Relaxed structures from a DFT study of interstitial H near the interface of SiO2 on Si(110)

They can include metastable forms and reference structures, such as a clean host or a free molecule. Learned potentials proposed many of the starting structures, and made any amorphous part.

A periodic cell (H7O73Si152, net moment 1 μB), relaxed in r2SCAN:
232
Lattice="10.8886 0 0 0 11.5491 0 -0.1241 0.8352 31.0585" pbc="T T T"
O 1.83 1.236 0.089
Si 1.487 4.214 0.481
Si 7.895 2.158 0.617
Si 2.903 2.37 0.591
Si 7.938 6.081 0.627
Si 2.852 6.094 0.673
Si 1.421 7.904 0.705
Si 1.104 11.445 0.696
Si 6.59 0.214 0.843
Si 6.648 4.139 0.846
Si 6.675 8.046 0.836
Si 2.714 9.814 0.772
Si 8.043 9.946 0.802
Si 9.468 2.194 2.431
Si 0.011 4.11 2.406
Si 9.485 6.023 2.447
Si 10.782 0.244 2.642
Si 10.845 7.942 2.564
Si 3.958 2.16 2.697
Si 4.047 6.029 2.691
Si 3.999 9.858 2.725
Si 9.457 9.86 2.664
Si 5.311 0.243 2.767
Si 5.337 4.075 2.756
Si 5.383 7.968 2.773
Si 8.152 2.186 4.452
Si 1.259 4.114 4.456
Si 8.15 6.006 4.455
Si 1.268 7.946 4.537
Si 1.26 0.261 4.571
Si 6.782 0.261 4.58
Si 2.602 2.188 4.582
Si 6.778 4.092 4.583
Si 2.627 6.029 4.551
Si 6.788 7.928 4.62
Si 2.608 9.877 4.591
Si 8.112 9.862 4.588
Si 9.471 2.18 6.421
Si 10.826 4.106 6.418
Si 9.464 6.022 6.423
Si 5.392 0.262 6.482
Si 10.821 0.255 6.501
Si 4.02 2.184 6.47
Si 5.396 4.102 6.489
Si 4.019 6.018 6.464
Si 5.384 7.94 6.504
Si 10.82 7.946 6.474
Si 4.028 9.877 6.478
Si 9.472 9.877 6.501
Si 1.317 0.255 8.406
Si 6.746 0.258 8.404
Si 2.675 2.182 8.398
Si 8.109 2.183 8.356
Si 1.308 4.103 8.352
Si 6.747 4.104 8.409
Si 2.673 6.025 8.392
Si 8.106 6.03 8.359
Si 1.315 7.95 8.391
Si 6.743 7.951 8.424
Si 2.678 9.877 8.412
Si 8.102 9.877 8.41
Si 4.033 2.183 10.323
Si 9.479 2.18 10.278
Si 5.395 4.108 10.334
Si 10.837 4.109 10.28
Si 4.035 6.032 10.318
Si 9.479 6.036 10.277
Si -0.04 7.956 10.321
Si 4.035 9.879 10.345
Si 9.485 9.877 10.318
Si 5.393 11.806 10.328
Si 10.842 11.804 10.323
Si 5.397 7.956 10.355
Si 2.663 2.184 12.236
Si 8.123 2.181 12.205
Si 1.312 4.117 12.208
Si 6.769 4.112 12.245
Si 2.679 6.038 12.238
Si 8.13 6.039 12.208
Si 8.14 9.881 12.244
Si 1.312 11.801 12.249
Si 6.77 11.797 12.236
Si 1.317 7.962 12.262
Si 6.768 7.968 12.276
Si 2.68 9.885 12.278
Si 4.058 2.173 14.129
Si 9.508 2.181 14.104
Si -0.037 4.112 14.135
Si 9.489 6.047 14.125
Si 4.067 6.055 14.144
Si 5.399 4.102 14.163
Si -0.031 7.964 14.202
Si 5.402 7.981 14.208
Si 4.025 9.891 14.227
Si 9.487 9.878 14.179
Si -0.035 11.803 14.178
Si 5.405 11.81 14.153
Si 8.201 2.192 16.036
Si 1.45 4.098 15.968
Si 8.066 6.041 15.992
Si 2.711 6.057 16.049
Si 2.765 2.158 16.075
Si 6.774 4.085 16.07
Si 8.068 9.895 16.061
Si 1.323 11.84 16.111
Si 6.776 11.846 16.061
Si 1.294 7.958 16.17
Si 6.696 7.977 16.183
Si 2.668 9.888 16.187
Si 9.498 5.934 17.813
Si 9.628 2.322 17.936
Si 0.17 4.186 17.873
Si 4.113 2.175 18.022
Si 5.451 4.102 18.033
Si 4.027 5.977 17.992
Si 10.678 7.955 18.022
Si 9.42 9.957 17.957
Si -0.049 11.816 18.039
Si 5.458 11.795 18.008
Si 5.294 7.93 18.154
Si 3.998 9.968 18.171
O 8.581 2.753 19.141
O 8.576 5.512 19.123
H 3.205 2.177 19.209
O 0.997 4.328 19.311
O 3.095 5.93 19.348
O 6.443 11.723 19.329
O 6.365 4.124 19.418
O 8.552 10.104 19.358
O 0.86 11.601 19.398
O 6.165 7.672 19.551
O 3.138 10.287 19.556
Si 7.955 4.136 19.718
Si 1.896 5.32 20.235
Si 0.278 7.919 20.312
Si 7.446 10.861 20.254
Si 1.768 10.659 20.356
O 1.024 6.556 20.803
O 1.068 9.263 20.758
H 9.841 7.952 20.955
Si 6.179 8.173 21.083
O 6.674 9.713 21.091
O 8.325 4.133 21.266
O 8.102 11.898 21.307
O 2.483 4.501 21.488
O 4.697 8.152 21.747
O 1.954 11.475 21.728
O 7.085 7.218 22.043
O 3.099 2.1 22.412
O 4.952 3.981 22.363
Si 3.359 3.691 22.552
Si 8.754 4.614 22.727
Si 7.705 0.832 22.799
O 6.627 2.026 22.792
O 9.247 6.161 22.815
Si 2.076 0.973 22.948
O 9.973 3.711 23.256
Si 8.169 7.292 23.265
Si 4.522 8.305 23.349
O 0.698 1.675 23.433
Si 6.102 3.432 23.38
O 8.479 8.888 23.448
O 9.034 1.256 23.593
O 7.381 4.403 23.58
O 7.016 11.158 23.568
O 3.341 9.326 23.682
Si 10.208 2.286 23.978
O 4.149 6.854 23.977
O 5.898 8.866 24.003
O 2.963 4.061 24.089
Si 7.267 9.707 24.192
O 2.629 11.743 24.259
O 0.912 9.665 24.367
Si 2.411 10.187 24.672
O 5.383 3.293 24.833
O 7.84 6.862 24.816
H 0.168 9.932 24.908
Si 3.947 3.829 25.369
Si 3.645 6.717 25.516
O 10.131 2.517 25.592
O 2.047 6.98 25.605
O 7.616 9.934 25.757
O 10.288 7.125 25.885
O 9.046 4.865 26.094
O 4.062 5.271 26.104
Si 8.808 6.466 26.055
O 2.837 9.986 26.235
H 6.729 0.731 26.268
O 4.416 7.875 26.329
H 0.123 11.096 26.316
O 3.352 2.738 26.373
Si 9.448 3.441 26.741
Si 0.819 6.998 26.651
Si 6.783 10.91 26.774
O 5.294 10.33 26.913
Si 4.079 9.297 27.023
O 1.379 1.38 27.394
O 8.113 2.786 27.388
O 8.133 7.015 27.418
O 0.934 5.665 27.532
Si 0.417 11.684 27.627
Si 2.647 2.288 27.742
O 0.972 8.202 27.703
O 10.428 3.604 28.02
O 7.473 10.878 28.239
O 9.868 12.057 28.31
O 9.681 9.455 28.515
O 2.132 3.59 28.553
Si 0.776 4.468 28.579
O 3.859 8.922 28.586
O 1.122 10.608 28.634
O 3.684 1.452 28.658
Si 7.422 3.336 28.746
O 7.305 4.934 28.68
O 5.922 2.758 28.794
Si 7.391 6.533 28.765
Si 0.367 9.174 28.818
O 5.897 7.161 28.855
Si 8.934 10.851 28.897
Si 4.742 8.02 29.609
Si 4.786 2.045 29.677
O 8.264 2.914 30.081
O 0.531 4.987 30.095
O 8.277 6.941 30.076
O 0.506 8.617 30.315
O 3.73 7.036 30.41
O 8.828 10.954 30.496
O 5.465 0.889 30.577
O 4.071 3.13 30.648
O 5.484 9.02 30.638
H 3.411 10.767 30.604
H 5.592 5.058 30.754

A periodic cell (H7O73Si152, net moment 1 μB), relaxed in r2SCAN:
232
Lattice="10.8886 0 0 0 11.5491 0 -0.1241 0.8352 31.0585" pbc="T T T"
Si 1.524 4.099 0.536
Si 1.513 0.324 0.622
Si 7.931 2.16 0.627
Si 7.964 6.085 0.634
Si 2.867 6.048 0.682
Si 1.442 7.902 0.66
Si 2.731 9.872 0.702
Si 6.63 0.212 0.833
Si 2.915 2.208 0.772
Si 6.678 4.136 0.844
Si 8.071 9.929 0.809
Si 6.689 8.037 0.855
Si 9.507 2.202 2.433
Si 0.032 4.118 2.434
Si 9.524 6.043 2.445
Si 0.018 0.301 2.494
Si -0.001 7.961 2.541
Si 9.546 9.911 2.62
Si 4.074 6.044 2.699
Si 3.998 9.886 2.692
Si 5.351 0.252 2.764
Si 4.061 2.212 2.791
Si 5.408 4.124 2.78
Si 5.386 7.996 2.774
Si 8.189 2.198 4.449
Si 1.298 0.284 4.506
Si 1.291 4.129 4.472
Si 8.194 6.045 4.454
Si 1.301 7.966 4.524
Si 6.822 0.273 4.576
Si 2.641 2.209 4.617
Si 6.841 4.124 4.596
Si 2.657 6.046 4.556
Si 6.833 7.973 4.597
Si 2.64 9.899 4.578
Si 8.186 9.902 4.556
Si 9.503 2.198 6.417
Si 10.853 4.128 6.423
Si 9.501 6.053 6.425
Si 5.428 0.278 6.477
Si 10.859 0.277 6.454
Si 4.062 2.205 6.492
Si 5.437 4.125 6.487
Si 4.061 6.045 6.458
Si 5.429 7.972 6.489
Si 10.86 7.97 6.467
Si 4.059 9.9 6.468
Si 9.511 9.899 6.489
Si 1.348 0.275 8.375
Si 6.777 0.276 8.402
Si 2.705 2.203 8.406
Si 8.139 2.2 8.351
Si 1.34 4.126 8.352
Si 6.78 4.126 8.409
Si 2.709 6.048 8.385
Si 8.136 6.054 8.356
Si 1.349 7.972 8.385
Si 6.773 7.975 8.419
Si 2.71 9.899 8.402
Si 8.136 9.899 8.399
Si 4.059 2.201 10.329
Si 9.507 2.198 10.272
Si -0.025 4.129 10.277
Si 5.421 4.126 10.329
Si 4.062 6.051 10.314
Si 9.505 6.056 10.276
Si -0.013 7.975 10.314
Si 5.422 7.977 10.349
Si 4.06 9.898 10.34
Si 9.512 9.896 10.309
Si -0.019 11.822 10.3
Si 5.419 11.824 10.324
Si 2.682 2.2 12.236
Si 8.145 2.196 12.198
Si 1.333 4.134 12.206
Si 6.791 4.128 12.241
Si 2.701 6.054 12.231
Si 8.149 6.056 12.205
Si 8.161 9.897 12.236
Si 1.332 11.817 12.236
Si 6.791 11.812 12.233
Si 1.338 7.978 12.257
Si 6.788 7.985 12.275
Si 2.701 9.901 12.271
Si 4.072 2.184 14.13
Si 9.523 2.194 14.101
Si -0.023 4.125 14.129
Si 4.085 6.07 14.137
Si 9.503 6.062 14.124
Si 5.422 11.823 14.149
Si 5.414 4.114 14.156
Si -0.017 7.978 14.195
Si 5.42 7.996 14.209
Si 4.04 9.905 14.224
Si 9.502 9.892 14.173
Si -0.019 11.817 14.167
Si 8.211 2.201 16.032
Si 1.46 4.107 15.961
Si 2.718 6.067 16.035
Si 8.076 6.053 15.99
Si 2.773 2.165 16.073
Si 6.786 4.096 16.063
Si 8.082 9.907 16.057
Si 1.326 11.849 16.11
Si 6.786 11.855 16.061
Si 1.304 7.969 16.164
Si 6.708 7.99 16.192
Si 2.675 9.9 16.181
Si 9.503 5.941 17.811
Si 9.633 2.33 17.935
Si 0.174 4.193 17.862
Si 4.121 2.182 18.019
Si 5.454 4.112 18.02
Si 4.029 5.987 17.975
Si 10.685 7.962 18.015
Si 9.422 9.96 17.96
Si -0.047 11.822 18.045
Si 5.463 11.801 18.007
Si 5.29 7.939 18.16
Si 3.998 9.977 18.168
O 8.588 2.765 19.141
O 8.587 5.52 19.127
H 3.216 2.188 19.208
O 0.999 4.335 19.299
O 3.09 5.948 19.326
O 6.441 11.718 19.332
O 6.367 4.136 19.403
O 8.537 10.086 19.354
O 0.864 11.611 19.404
O 6.109 7.666 19.584
O 3.138 10.292 19.554
Si 7.954 4.146 19.715
Si 1.899 5.331 20.217
Si 0.279 7.923 20.306
Si 7.438 10.847 20.256
Si 1.77 10.663 20.36
O 1.025 6.56 20.797
O 1.065 9.268 20.756
H 9.84 7.953 20.945
Si 6.124 8.179 21.113
O 6.656 9.708 21.099
O 8.294 4.138 21.269
O 8.104 11.882 21.305
O 2.498 4.508 21.46
O 1.958 11.466 21.739
O 4.643 8.198 21.781
O 7.01 7.208 22.08
O 3.102 2.103 22.384
O 4.957 3.985 22.356
Si 3.362 3.693 22.526
Si 8.739 4.612 22.727
Si 7.707 0.834 22.79
O 6.623 2.023 22.772
O 9.208 6.167 22.806
Si 2.09 0.977 22.948
O 9.978 3.721 23.233
Si 8.126 7.286 23.273
O 0.709 1.676 23.435
Si 6.094 3.42 23.377
Si 4.461 8.325 23.387
O 8.424 8.884 23.436
O 9.037 1.273 23.574
O 7.379 4.382 23.6
O 7.013 11.173 23.574
O 3.234 9.288 23.746
Si 10.215 2.299 23.964
O 4.134 6.855 24.002
O 5.832 8.917 24.033
O 2.946 4.062 24.057
Si 7.232 9.716 24.192
O 2.676 11.767 24.257
O 0.852 9.818 24.566
Si 2.402 10.241 24.748
O 5.353 3.261 24.82
O 7.83 6.862 24.83
H 0.165 10.233 25.1
Si 3.911 3.796 25.343
Si 3.62 6.686 25.535
O 10.132 2.541 25.573
O 2.019 6.926 25.631
O 7.606 9.932 25.753
O 10.282 7.144 25.922
H 9.958 11.351 25.904
O 9.048 4.88 26.114
O 4.033 5.226 26.101
Si 8.805 6.48 26.071
H 6.679 0.71 26.284
O 3.267 2.678 26.299
O 2.881 10.037 26.289
O 4.372 7.843 26.367
Si 9.464 3.449 26.74
Si 0.812 7.05 26.692
Si 6.778 10.89 26.786
O 5.323 10.262 26.981
Si 4.075 9.271 27.068
O 8.138 2.791 27.411
O 8.12 7.041 27.421
O 1.367 1.314 27.577
O 1.028 8.334 27.643
Si 2.649 2.286 27.726
O 0.885 5.793 27.691
O 10.482 3.607 27.991
O 7.493 10.877 28.236
O 9.87 12.035 28.366
O 2.18 3.64 28.489
O 9.703 9.431 28.489
O 3.733 1.484 28.628
Si 0.802 4.483 28.603
O 3.848 8.89 28.629
O 7.381 4.949 28.71
Si 7.453 3.35 28.772
Si 7.41 6.549 28.778
Si 0.38 9.182 28.837
Si 0.551 12.131 28.762
O 5.929 2.835 28.85
O 5.899 7.133 28.863
O 1.125 10.622 28.919
Si 8.942 10.804 28.894
Si 4.754 7.988 29.631
Si 4.804 2.055 29.695
O 8.304 2.906 30.092
O 8.291 6.988 30.082
O 0.683 1.341 30.186
O 0.561 4.865 30.158
O 0.501 8.498 30.294
O 3.761 6.989 30.434
O 8.864 10.872 30.5
O 5.525 0.889 30.55
O 5.513 8.993 30.643
H 3.547 10.711 30.618
O 4.01 3.038 30.706
H 5.593 5.03 30.773

A periodic cell (H7O73Si152, net moment 1 μB), relaxed in r2SCAN:
232
Lattice="10.8886 0 0 0 11.5491 0 -0.1241 0.8352 31.0585" pbc="T T T"
Si 1.479 0.306 0.614
Si 7.875 2.124 0.634
Si 1.506 4.099 0.576
Si 7.933 6.041 0.642
Si 2.848 6.042 0.695
Si 1.417 7.895 0.671
Si 2.707 9.858 0.712
Si 6.579 0.174 0.826
Si 2.875 2.189 0.779
Si 6.674 8.008 0.846
Si 8.046 9.907 0.807
Si 6.632 4.103 0.855
Si 9.471 2.173 2.425
Si -0.003 4.09 2.449
Si 9.492 6.016 2.449
Si 10.871 0.272 2.484
Si 10.856 7.934 2.545
Si 9.512 9.884 2.621
Si 4.051 6.027 2.706
Si 3.972 9.859 2.7
Si 5.321 0.222 2.769
Si 4.028 2.181 2.792
Si 5.369 4.096 2.791
Si 5.372 7.973 2.771
Si 8.162 2.174 4.45
Si 1.274 0.259 4.497
Si 1.27 4.105 4.478
Si 8.166 6.022 4.462
Si 1.275 7.941 4.526
Si 6.801 0.25 4.576
Si 2.614 2.181 4.622
Si 6.817 4.101 4.598
Si 2.632 6.024 4.564
Si 6.812 7.952 4.6
Si 2.613 9.871 4.584
Si 8.163 9.878 4.563
Si 9.489 2.184 6.414
Si 10.839 4.111 6.43
Si 9.485 6.036 6.427
Si 5.413 0.263 6.483
Si 10.844 0.259 6.453
Si 4.048 2.194 6.492
Si 5.421 4.112 6.495
Si 4.048 6.036 6.46
Si 5.414 7.958 6.496
Si 10.843 7.952 6.474
Si 4.045 9.889 6.469
Si 9.497 9.885 6.493
Si 1.337 4.123 8.35
Si 1.344 0.272 8.369
Si 6.773 0.273 8.401
Si 2.697 2.198 8.409
Si 8.13 2.194 8.352
Si 6.776 4.122 8.408
Si 2.701 6.042 8.389
Si 8.127 6.047 8.363
Si 1.346 7.97 8.385
Si 6.771 7.974 8.417
Si 2.703 9.894 8.406
Si 8.13 9.895 8.407
Si -0.014 0.278 10.298
Si 5.423 0.278 10.328
Si 4.064 2.206 10.325
Si 9.513 2.204 10.265
Si -0.023 4.132 10.276
Si 5.424 4.129 10.333
Si 4.069 6.058 10.31
Si 9.511 6.063 10.275
Si -0.009 7.979 10.317
Si 4.067 9.904 10.334
Si 9.521 9.903 10.307
Si 5.427 7.98 10.35
Si 2.695 2.214 12.237
Si 8.158 2.209 12.194
Si 1.346 4.149 12.198
Si 6.805 4.143 12.238
Si 2.713 6.067 12.229
Si 8.162 6.069 12.209
Si 8.176 9.91 12.237
Si 1.347 11.833 12.229
Si 6.807 11.828 12.231
Si 1.351 7.992 12.251
Si 6.804 8.001 12.267
Si 2.712 9.913 12.267
Si 4.096 2.208 14.127
Si 9.545 2.215 14.092
Si -0.003 4.146 14.123
Si 4.109 6.092 14.13
Si 9.523 6.082 14.127
Si 5.436 4.137 14.158
Si 0.003 7.997 14.194
Si 5.44 8.018 14.202
Si 4.063 9.928 14.214
Si 9.525 9.915 14.173
Si 0.003 11.838 14.165
Si 5.443 11.845 14.152
Si 1.491 4.131 15.949
Si 8.235 2.224 16.025
Si 2.751 6.088 16.035
Si 8.098 6.076 16
Si 2.806 2.191 16.075
Si 6.81 4.12 16.068
Si 8.104 9.932 16.06
Si 1.36 11.873 16.101
Si 6.807 11.88 16.067
Si 1.335 7.992 16.158
Si 6.732 8.015 16.183
Si 2.704 9.924 16.172
Si 0.196 4.211 17.839
Si 9.524 5.955 17.82
Si 9.666 2.343 17.913
Si 4.153 2.21 18.027
Si 5.499 4.132 18.038
Si 4.064 6.003 17.975
Si 10.703 7.983 18.001
Si 9.446 9.987 17.958
Si -0.014 11.84 18.03
Si 5.491 11.824 18.021
Si 5.312 7.964 18.14
Si 4.023 9.998 18.156
O 8.635 2.757 19.149
H 3.248 2.216 19.219
O 8.654 5.519 19.175
O 1.016 4.356 19.29
O 3.126 5.965 19.337
O 6.42 4.149 19.431
O 8.579 10.124 19.375
O 0.88 11.633 19.413
O 6.457 11.737 19.37
O 6.13 7.701 19.582
O 3.152 10.288 19.553
Si 8.01 4.136 19.722
Si 1.912 5.355 20.194
Si 0.289 7.937 20.28
Si 1.782 10.661 20.338
Si 7.467 10.864 20.267
O 1.045 6.581 20.794
O 1.065 9.281 20.771
H 9.858 7.955 20.947
Si 6.132 8.205 21.102
O 6.699 9.721 21.131
O 8.375 4.078 21.292
O 8.125 11.89 21.353
O 2.485 4.524 21.456
O 1.975 11.453 21.741
O 4.648 8.232 21.778
O 6.994 7.21 22.083
O 3.101 2.113 22.371
O 4.949 3.989 22.361
Si 3.35 3.708 22.506
Si 8.728 4.606 22.745
Si 7.685 0.823 22.822
O 6.606 2.012 22.816
O 9.198 6.157 22.827
Si 2.129 0.961 22.928
Si 8.1 7.274 23.271
O 0.729 1.664 23.447
Si 6.07 3.42 23.388
O 9.952 3.738 23.386
Si 4.445 8.332 23.377
O 8.421 8.862 23.476
O 7.36 4.379 23.599
O 7.017 11.163 23.619
O 9.003 1.289 23.663
O 3.199 9.275 23.754
Si 10.232 2.261 23.913
O 2.919 4.06 24.043
O 4.107 6.857 23.984
O 5.812 8.915 24.044
Si 7.219 9.696 24.221
O 2.711 11.785 24.257
H 0.359 9.263 24.495
O 0.785 10.116 24.601
Si 2.392 10.265 24.745
O 5.327 3.277 24.833
O 7.796 6.83 24.829
Si 3.875 3.805 25.334
Si 3.59 6.698 25.515
O 1.982 6.948 25.607
O 10.265 2.475 25.686
O 7.581 9.896 25.784
O 10.263 7.138 25.884
O 9.074 4.848 26.063
O 3.978 5.234 26.093
Si 8.786 6.472 26.056
H 0.049 1.933 26.19
O 3.21 2.683 26.28
O 4.345 7.847 26.347
O 2.845 10.021 26.284
H 6.676 12.237 26.279
Si 0.785 7.033 26.688
Si 9.399 3.502 26.848
Si 6.751 10.871 26.799
O 5.281 10.273 26.972
Si 4.046 9.265 27.069
O 8.085 2.771 27.395
O 8.125 6.978 27.426
O 1.247 1.373 27.487
O 0.833 5.743 27.636
O 0.992 8.3 27.645
Si 2.599 2.285 27.708
O 10.437 3.604 28.054
O 7.454 10.867 28.25
O 9.83 12.03 28.327
O 2.139 3.633 28.473
O 9.678 9.432 28.478
O 3.633 1.436 28.609
Si 0.785 4.497 28.639
O 7.293 4.904 28.634
O 3.82 8.869 28.619
Si 0.508 12.122 28.732
O 5.834 2.768 28.784
Si 7.346 3.31 28.77
Si 7.364 6.504 28.776
O 5.866 7.118 28.829
Si 0.356 9.185 28.825
O 1.111 10.627 28.824
Si 8.911 10.797 28.897
Si 4.726 7.965 29.63
Si 4.725 2.003 29.684
O 0.691 1.334 30.135
O 8.212 2.876 30.066
O 8.255 6.903 30.072
O 0.552 4.901 30.168
O 0.488 8.527 30.281
O 3.728 6.967 30.421
O 5.471 0.854 30.529
O 8.855 10.884 30.496
O 5.499 8.967 30.624
H 3.507 10.684 30.613
O 3.943 3.008 30.669
H 5.566 4.995 30.763

A periodic cell (H7O73Si152, charge -1), relaxed in r2SCAN:
232
Lattice="10.8886 0 0 0 11.5491 0 -0.1241 0.8352 31.0585" pbc="T T T"
Si 1.519 4.095 0.542
Si 1.529 0.334 0.627
Si 7.932 2.16 0.626
Si 7.965 6.101 0.623
Si 1.427 7.91 0.623
Si 2.856 6.051 0.666
Si 2.729 9.872 0.684
Si 6.626 0.216 0.83
Si 2.925 2.218 0.787
Si 6.688 4.143 0.838
Si 6.684 8.051 0.826
Si 8.079 9.941 0.787
Si 9.505 2.2 2.434
Si 0.024 4.121 2.436
Si 9.519 6.05 2.441
Si 0.014 0.296 2.49
Si -0.003 7.968 2.526
Si 9.532 9.911 2.622
Si 4.067 6.055 2.687
Si 3.995 9.887 2.678
Si 5.353 0.252 2.767
Si 4.075 2.22 2.799
Si 5.412 4.138 2.773
Si 5.392 8.003 2.76
Si 8.184 2.199 4.446
Si 1.296 0.284 4.5
Si 1.289 4.132 4.469
Si 2.656 6.05 4.549
Si 8.193 6.05 4.452
Si 1.297 7.969 4.513
Si 6.819 0.271 4.579
Si 2.639 2.211 4.613
Si 6.84 4.13 4.592
Si 6.827 7.975 4.592
Si 2.639 9.9 4.567
Si 8.183 9.901 4.56
Si 10.857 0.277 6.449
Si 9.498 2.198 6.413
Si 10.85 4.128 6.42
Si 9.498 6.054 6.422
Si 5.423 0.278 6.477
Si 4.056 2.206 6.49
Si 5.433 4.126 6.482
Si 4.056 6.045 6.453
Si 5.424 7.971 6.484
Si 10.859 7.971 6.46
Si 4.053 9.899 6.462
Si 9.508 9.899 6.491
Si 8.134 2.198 8.347
Si 1.343 0.274 8.373
Si 6.771 0.273 8.401
Si 2.7 2.202 8.405
Si 1.334 4.124 8.351
Si 6.775 4.124 8.405
Si 2.704 6.046 8.38
Si 8.132 6.052 8.354
Si 1.344 7.97 8.381
Si 6.768 7.973 8.415
Si 2.705 9.896 8.398
Si 8.132 9.897 8.399
Si 4.052 2.197 10.329
Si 9.5 2.193 10.269
Si -0.032 4.125 10.275
Si 5.415 4.122 10.327
Si 4.056 6.047 10.309
Si 9.497 6.052 10.275
Si -0.019 7.97 10.311
Si 5.417 7.973 10.346
Si 4.053 9.894 10.337
Si 9.505 9.892 10.31
Si -0.025 11.818 10.298
Si 5.413 11.819 10.323
Si 2.675 2.193 12.236
Si 8.137 2.189 12.194
Si 1.324 4.127 12.206
Si 6.782 4.121 12.24
Si 2.694 6.048 12.224
Si 8.142 6.05 12.205
Si 8.154 9.891 12.236
Si 1.325 11.811 12.236
Si 6.782 11.806 12.234
Si 1.33 7.972 12.255
Si 6.78 7.979 12.274
Si 2.694 9.895 12.269
Si 4.062 2.175 14.132
Si 9.513 2.185 14.097
Si -0.032 4.115 14.129
Si 4.077 6.061 14.129
Si 9.494 6.053 14.126
Si 5.406 4.105 14.156
Si -0.025 7.97 14.194
Si 5.412 7.987 14.209
Si 4.03 9.896 14.224
Si 9.493 9.885 14.174
Si -0.027 11.809 14.167
Si 5.413 11.814 14.15
Si 8.203 2.191 16.027
Si 1.449 4.095 15.963
Si 8.068 6.043 15.993
Si 2.705 6.055 16.02
Si 2.763 2.153 16.076
Si 6.775 4.087 16.066
Si 8.074 9.898 16.058
Si 1.312 11.837 16.113
Si 6.776 11.845 16.062
Si 1.291 7.959 16.163
Si 6.701 7.981 16.192
Si 2.665 9.889 16.181
Si 9.493 5.926 17.817
Si 9.622 2.317 17.933
Si 0.167 4.179 17.869
Si 4.113 2.17 18.022
Si 5.441 4.104 18.024
Si 4.015 5.981 17.956
Si 10.674 7.948 18.016
Si 9.402 9.944 17.971
Si 5.455 11.786 18.012
Si -0.063 11.805 18.052
Si 5.279 7.926 18.158
Si 3.986 9.964 18.169
O 8.558 2.751 19.117
O 8.575 5.503 19.127
H 3.204 2.175 19.207
O 0.997 4.32 19.301
O 3.053 5.969 19.287
O 6.433 11.697 19.33
O 6.354 4.132 19.404
O 8.511 10.056 19.355
O 0.855 11.595 19.402
O 3.121 10.278 19.547
O 6.079 7.629 19.579
Si 7.941 4.129 19.721
Si 1.898 5.328 20.211
Si 0.265 7.909 20.309
Si 7.411 10.814 20.272
Si 1.76 10.651 20.368
O 1.01 6.545 20.795
O 1.052 9.253 20.753
H 9.825 7.938 20.942
Si 6.074 8.14 21.119
O 6.605 9.67 21.075
O 8.303 4.097 21.264
O 8.082 11.841 21.313
O 2.545 4.524 21.432
O 4.576 8.155 21.747
O 1.948 11.451 21.739
O 6.961 7.148 22.06
O 3.096 2.099 22.299
O 4.986 3.946 22.343
Si 3.387 3.675 22.498
Si 8.751 4.572 22.728
Si 7.717 0.783 22.823
O 6.626 1.972 22.798
O 9.182 6.14 22.776
Si 2.119 0.978 22.939
O 10.003 3.699 23.224
Si 8.081 7.242 23.258
O 0.751 1.68 23.446
Si 6.106 3.376 23.388
Si 4.399 8.31 23.363
O 8.381 8.828 23.403
O 9.075 1.257 23.525
O 7.396 4.334 23.599
O 7.039 11.119 23.591
O 3.17 9.275 23.73
O 5.79 8.888 23.939
Si 10.238 2.27 23.967
O 2.95 4.025 24.023
O 4.056 6.842 23.977
Si 7.202 9.654 24.23
O 2.797 11.799 24.213
O 0.875 10.202 24.741
O 5.351 3.268 24.822
O 7.815 6.808 24.816
Si 2.49 10.307 24.79
H 0.389 9.398 24.923
Si 3.901 3.788 25.327
Si 3.608 6.698 25.537
O 10.144 2.54 25.566
O 2.005 6.958 25.669
O 7.514 9.752 25.77
O 10.284 7.159 25.894
O 9.082 4.88 26.103
O 3.991 5.219 26.08
Si 8.806 6.475 26.057
O 3.252 2.679 26.285
O 4.42 7.814 26.339
O 3.079 10.071 26.273
H 6.042 12.136 26.273
H 8.229 11.82 26.391
Si 9.469 3.438 26.73
Si 0.791 7.075 26.724
Si 6.96 11.053 26.755
Si 4.254 9.265 27.078
O 5.568 10.083 27.181
O 8.134 2.822 27.412
O 8.145 7.024 27.422
O 1.367 1.344 27.586
O 0.963 8.397 27.622
Si 2.648 2.308 27.721
O 0.846 5.843 27.749
O 10.49 3.612 27.982
O 7.405 11.008 28.409
O 9.868 12.129 28.436
O 2.189 3.682 28.465
O 9.659 9.526 28.491
O 3.729 1.522 28.635
Si 0.795 4.492 28.605
O 3.812 8.803 28.598
Si 7.47 3.355 28.781
O 7.418 4.955 28.758
Si 7.433 6.556 28.782
Si 0.326 9.247 28.823
Si 0.546 12.174 28.774
O 5.941 2.864 28.892
O 5.917 7.106 28.895
O 1.111 10.662 28.945
Si 8.896 10.909 28.911
Si 4.745 7.969 29.613
Si 4.801 2.076 29.699
O 8.321 2.9 30.105
O 8.318 7.008 30.086
O 0.736 1.398 30.193
O 0.554 4.838 30.173
O 0.47 8.523 30.271
O 3.771 6.956 30.443
O 8.944 10.914 30.549
O 5.485 0.91 30.585
H 3.549 10.713 30.604
O 4.003 3.066 30.712
O 5.472 8.978 30.653
H 5.591 5.029 30.78
